Relaxed crystal structures

ZrAlGe2 (P4/mmm), relaxed in r2SCAN:
{"group": "P4/mmm", "cell": {"a": 4.271, "c": 3.866}, "sites": [["Zr", "1a", 0, 0, 0], ["Al", "1c", 0.5, 0.5, 0], ["Ge", "2e", 0, 0.5, 0.5]]}

ZrTc4Ge3 (Im-3m), relaxed in r2SCAN:
{"group": "Im-3m", "cell": {"a": 6.179}, "sites": [["Zr", "2a", 0, 0, 0], ["Ge", "6b", 0, 0.5, 0.5], ["Tc", "8c", 0.25, 0.25, 0.25]]}

ZrMo4Ge3 (I4/mcm), relaxed in r2SCAN:
{"group": "I4/mcm", "cell": {"a": 6.72, "c": 11.347}, "sites": [["Zr", "4c", 0, 0, 0], ["Mo", "16l", 0.1513, 0.6513, 0.153], ["Ge", "4a", 0, 0, 0.25], ["Ge", "8h", 0.3627, 0.8627, 0]]}

ZrTcGe (P-62m), relaxed in PBEsol:
{"group": "P-62m", "cell": {"a": 7.02, "c": 3.44}, "sites": [["Zr", "3g", 0.5973, 0, 0.5], ["Tc", "3f", 0.2558, 0, 0], ["Ge", "2c", "1/3", "2/3", 0], ["Ge", "1b", 0, 0, 0.5]]}

ZrGe3As4 (R-3m), relaxed in r2SCAN:
{"group": "R-3m", "cell": {"a": 3.778, "c": 39.543}, "sites": [["Zr", "3a", 0, 0, 0], ["Ge", "3b", 0, 0, 0.5], ["Ge", "6c", 0, 0, 0.2456], ["As", "6c", 0, 0, 0.1258], ["As", "6c", 0, 0, 0.3753]]}

ZrNbGe (I4/mmm), relaxed in PBEsol:
{"group": "I4/mmm", "cell": {"a": 3.829, "c": 14.839}, "sites": [["Zr", "4e", 0, 0, 0.3228], ["Nb", "4c", 0, 0.5, 0], ["Ge", "4e", 0, 0, 0.135]]}

ZrMoGe4 (P4/mmm), relaxed in PBEsol:
{"group": "P4/mmm", "cell": {"a": 3.339, "c": 8.717}, "sites": [["Zr", "1a", 0, 0, 0], ["Mo", "1d", 0.5, 0.5, 0.5], ["Ge", "2h", 0.5, 0.5, 0.1858], ["Ge", "2g", 0, 0, 0.3464]]}

ZrNb2Ge6 (C222), relaxed in r2SCAN:
{"group": "C222", "cell": {"a": 5.05, "b": 8.697, "c": 6.864}, "sites": [["Zr", "2b", 0, 0.5, 0], ["Nb", "4k", 0.25, 0.25, 0.3319], ["Ge", "4g", 0, 0.16, 0], ["Ge", "8l", 0.2544, 0.5838, 0.3381]]}

ZrMoGe (I4/mmm), relaxed in PBEsol:
{"group": "I4/mmm", "cell": {"a": 3.811, "c": 14.294}, "sites": [["Zr", "4e", 0, 0, 0.3287], ["Mo", "4c", 0, 0.5, 0], ["Ge", "4e", 0, 0, 0.1331]]}

ZrMoGe (Cmce), relaxed in r2SCAN:
{"group": "Cmce", "cell": {"a": 14.4, "b": 5.435, "c": 5.434}, "sites": [["Zr", "8d", 0.329, 0, 0], ["Mo", "8f", 0, 0.266, 0.2348], ["Ge", "8d", 0.1328, 0, 0]]}

ZrWGe (P4/nmm), relaxed in r2SCAN:
{"group": "P4/nmm", "origin": 2, "cell": {"a": 3.81, "c": 7.327}, "sites": [["W", "2a", 0.75, 0.25, 0], ["Ge", "2c", 0.25, 0.25, 0.2637], ["Zr", "2c", 0.25, 0.25, 0.6462]]}

ZrTcGe (P4/nmm), relaxed in r2SCAN:
{"group": "P4/nmm", "origin": 2, "cell": {"a": 3.869, "c": 6.976}, "sites": [["Tc", "2a", 0.75, 0.25, 0], ["Ge", "2c", 0.25, 0.25, 0.2528], ["Zr", "2c", 0.25, 0.25, 0.6606]]}

ZrNb3Ge2 (I4mm), relaxed in PBEsol:
{"group": "I4mm", "cell": {"a": 3.79, "c": 14.611}, "sites": [["Nb", "4b", 0, 0.5, 0], ["Ge", "2a", 0, 0, 0.1358], ["Zr", "2a", 0, 0, 0.3209], ["Nb", "2a", 0, 0, 0.6743], ["Ge", "2a", 0, 0, 0.8626]]}

ZrMoGe (P-62m), relaxed in r2SCAN:
{"group": "P-62m", "cell": {"a": 7.147, "c": 3.564}, "sites": [["Zr", "3g", 0.6024, 0, 0.5], ["Mo", "3f", 0.2564, 0, 0], ["Ge", "2c", "1/3", "2/3", 0], ["Ge", "1b", 0, 0, 0.5]]}
